Relaxed structures from a DFT study of the reaction C6H5S* + H* → PhSH at a full inhibitor layer of benzenethiol (bound by PhSH + OH* → C6H5S* + H2O; 2.7 per nm²) on amorphous Al2O3 with 7.2 OH per nm²

They can include metastable forms and reference structures, such as a clean host or a free molecule. Learned potentials proposed many of the starting structures, and made any amorphous part.

A slab (Al36C18H26O58S3), relaxed in r2SCAN+rVV10 with the first 52 atoms held:
141
Lattice="10.3634 0 0 -0.0736 10.699 0 0 0 32.5" pbc="T T F"
H 0.559 4.656 6
H 9.607 0.713 6.199
H 5.632 10.403 6.731
O 0.467 5.129 6.829
O 9.748 10.666 6.761
H 9.216 6.821 7.071
O 5.081 10.394 7.52
H 5.85 3.325 7.611
H 1.074 0.032 7.696
O 8.667 6.339 7.703
O 9.895 2.857 7.856
O 7.309 9.059 7.923
O 7.394 1.112 8.008
O 5.21 2.731 8.013
O 2.407 3.369 8.13
Al 9.449 4.684 8.081
Al 1.776 5.05 8.104
O 2.843 6.349 8.106
Al 8.641 10.293 8.097
O 1.708 0.529 8.281
Al 1.059 2.227 8.485
Al 5.694 1.061 8.626
O 7.882 4.029 8.639
O 9.609 8.793 8.656
Al 8.473 2.212 8.85
Al 5.698 9.097 8.78
Al 8.071 7.672 8.858
O 3.776 9.044 9.201
Al 3.864 3.176 9.336
O 0.419 4.942 9.326
O 9.387 0.712 9.424
Al 3.141 7.388 9.432
O 4.031 1.361 9.509
O 6.329 7.542 9.528
Al 2.936 10.63 9.5
O 5.972 10.427 9.972
Al 6.879 4.149 10.114
O 0.801 2.328 10.245
O 5.134 4.168 10.174
Al 10.305 8.272 10.16
O 1.593 7.613 10.329
O 9.011 7.104 10.36
O 7.605 2.534 10.503
O 2.728 4.054 10.619
Al 0.226 0.58 10.739
O 4.096 6.629 10.674
Al 0.954 4.024 10.781
O 1.936 10.629 10.955
O 7.274 5.504 11.122
Al 5.875 6.843 11.183
O 9.971 9.604 11.252
Al 4.009 4.947 11.604
Al 5.897 10.125 11.649
Al 8.881 5.934 11.704
O 10.054 4.559 11.948
Al 8.027 1.817 12.088
Al 1.989 7.271 12.086
O 9.756 1.322 12.209
O 6.393 8.452 12.197
O 2.457 5.642 12.546
O 4.393 10.517 12.53
O 6.912 0.547 12.571
O 5.236 5.967 12.609
O 0.281 7.457 12.699
Al 2.546 10.387 12.681
O 4.52 3.562 12.773
Al 10.081 9.148 12.901
O 2.743 8.535 13.068
O 7.648 3.116 13.188
O 2.317 1.414 13.319
O 8.622 5.947 13.517
O 0.886 10.219 13.539
Al 0.418 1.21 13.707
Al 3.495 2.581 13.828
Al 6.023 3.31 13.788
Al 9.686 4.388 13.802
Al 7.082 8.512 13.883
O 8.836 8.651 14.017
Al 5.32 0.213 14.076
O 0.3 2.927 14.314
Al 2.269 5.344 14.293
Al 5.155 6.123 14.316
O 5.058 1.894 14.5
O 0.558 5.529 14.534
Al 9.987 7.065 14.478
H 1.268 3.259 14.65
O 2.594 3.722 14.771
O 3.506 6.551 14.797
O 6.504 7.144 14.788
O 6.619 10 14.798
O 9.416 0.924 14.909
O 6.068 4.703 14.889
Al 2.888 8.28 14.922
O 3.896 9.91 14.985
Al 7.637 5.627 15.122
O 1.055 8.034 15.268
O 8.692 4.162 15.351
Al 8.092 0.038 15.654
Al 9.208 2.535 15.813
O 8.879 6.73 15.938
H 4.021 9.935 15.956
O 7.568 1.694 16.219
H 1.025 7.977 16.239
H 8.56 7.481 16.474
H 6.984 1.881 16.959
H 9.803 5.042 17.212
S 3.282 8.267 17.319
S 8.612 9.509 17.424
S 0.25 2.195 17.528
H 2.638 5.445 17.563
C 4.291 6.824 17.615
H 5.698 9.907 17.552
C 3.708 5.554 17.701
C 5.669 6.938 17.822
H 6.147 7.907 17.767
H 3.999 3.465 18.045
C 4.482 4.435 17.984
C 0.016 4.925 18.117
C 6.442 5.816 18.117
C 5.85 4.559 18.202
H 7.502 5.934 18.326
C 6.166 10.486 18.339
C 0.52 3.67 18.468
H 6.448 3.694 18.471
C 7.546 10.415 18.543
H 10.238 7 18.625
C 0.273 6.033 18.915
H 4.379 0.621 18.988
C 5.45 0.588 19.157
C 8.199 0.433 19.59
C 1.289 3.554 19.631
H 9.27 0.395 19.733
H 1.684 2.584 19.913
C 1.042 5.916 20.067
C 6.03 1.317 20.189
C 7.402 1.226 20.407
C 1.548 4.669 20.417
H 1.253 6.785 20.677
H 5.419 1.948 20.822
H 7.863 1.79 21.209
H 2.155 4.561 21.308

A slab (Al36C12H20O58S2), relaxed in r2SCAN+rVV10 with the first 52 atoms held:
128
Lattice="10.3634 0 0 -0.0736 10.699 0 0 0 32.5" pbc="T T F"
H 0.559 4.656 6
H 9.607 0.713 6.199
H 5.632 10.403 6.731
O 0.467 5.129 6.829
O 9.748 10.666 6.761
H 9.216 6.821 7.071
O 5.081 10.394 7.52
H 5.85 3.325 7.611
H 1.074 0.032 7.696
O 8.667 6.339 7.703
O 9.895 2.857 7.856
O 7.309 9.059 7.923
O 7.394 1.112 8.008
O 5.21 2.731 8.013
O 2.407 3.369 8.13
Al 9.449 4.684 8.081
Al 1.776 5.05 8.104
O 2.843 6.349 8.106
Al 8.641 10.293 8.097
O 1.708 0.529 8.281
Al 1.059 2.227 8.485
Al 5.694 1.061 8.626
O 7.882 4.029 8.639
O 9.609 8.793 8.656
Al 8.473 2.212 8.85
Al 5.698 9.097 8.78
Al 8.071 7.672 8.858
O 3.776 9.044 9.201
Al 3.864 3.176 9.336
O 0.419 4.942 9.326
O 9.387 0.712 9.424
Al 3.141 7.388 9.432
O 4.031 1.361 9.509
O 6.329 7.542 9.528
Al 2.936 10.63 9.5
O 5.972 10.427 9.972
Al 6.879 4.149 10.114
O 0.801 2.328 10.245
O 5.134 4.168 10.174
Al 10.305 8.272 10.16
O 1.593 7.613 10.329
O 9.011 7.104 10.36
O 7.605 2.534 10.503
O 2.728 4.054 10.619
Al 0.226 0.58 10.739
O 4.096 6.629 10.674
Al 0.954 4.024 10.781
O 1.936 10.629 10.955
O 7.274 5.504 11.122
Al 5.875 6.843 11.183
O 9.971 9.604 11.252
Al 4.009 4.947 11.604
Al 8.885 5.926 11.703
Al 5.946 10.142 11.687
O 10.099 4.578 11.979
Al 1.959 7.248 12.043
Al 8.075 1.762 12.062
O 9.837 1.38 12.195
O 6.335 8.407 12.196
O 7.324 0.259 12.398
O 2.488 5.659 12.596
O 5.224 5.958 12.616
O 4.45 10.579 12.631
O 0.29 7.484 12.718
Al 2.562 10.418 12.655
O 4.506 3.57 12.824
O 2.763 8.547 12.896
Al 10.059 9.186 12.901
O 7.535 2.96 13.205
O 2.294 1.438 13.295
O 8.665 5.959 13.507
O 0.902 10.223 13.56
Al 0.409 1.245 13.717
Al 3.498 2.541 13.798
Al 7.066 8.568 13.844
Al 5.988 3.248 13.874
Al 9.805 4.41 13.854
O 8.835 8.657 14.035
Al 2.309 5.423 14.342
Al 5.176 6.166 14.309
Al 4.991 0.052 14.395
O 0.261 2.909 14.416
Al 9.977 7.104 14.497
O 4.966 1.836 14.574
O 0.615 5.607 14.58
Al 2.838 8.361 14.671
O 2.615 3.741 14.786
O 6.529 7.169 14.781
O 6.514 10.027 14.76
O 9.38 0.865 14.871
H 1.666 3.371 14.893
O 6.051 4.721 14.916
O 3.521 6.661 14.872
Al 7.667 5.634 15.059
O 3.67 9.78 15.125
O 8.685 4.18 15.295
O 1.111 8.114 15.302
Al 8 0.074 15.589
Al 9.221 2.533 15.717
H 0.817 8.948 15.696
O 8.881 6.719 15.946
O 7.536 1.728 16.182
H 8.55 7.496 16.447
H 7.077 1.898 17.009
H 5.604 8.713 17.122
S 8.413 9.484 17.359
H 0.158 5.203 17.498
C 1.138 4.755 17.614
H 2.16 6.634 17.607
S 10.204 2.299 17.733
C 1.258 3.365 17.706
C 2.273 5.557 17.665
C 3.538 4.992 17.813
H 2.626 1.725 17.914
C 2.53 2.803 17.851
C 3.659 3.61 17.907
H 4.416 5.625 17.866
C 5.678 9.483 17.882
H 4.635 3.152 18.023
H 3.568 9.556 18.246
C 6.927 10.015 18.202
C 4.536 9.962 18.515
C 7.098 0.324 19.167
H 8.071 0.736 19.408
C 4.705 0.265 19.474
C 5.952 0.79 19.798
H 3.814 0.635 19.966
H 6.035 1.57 20.547
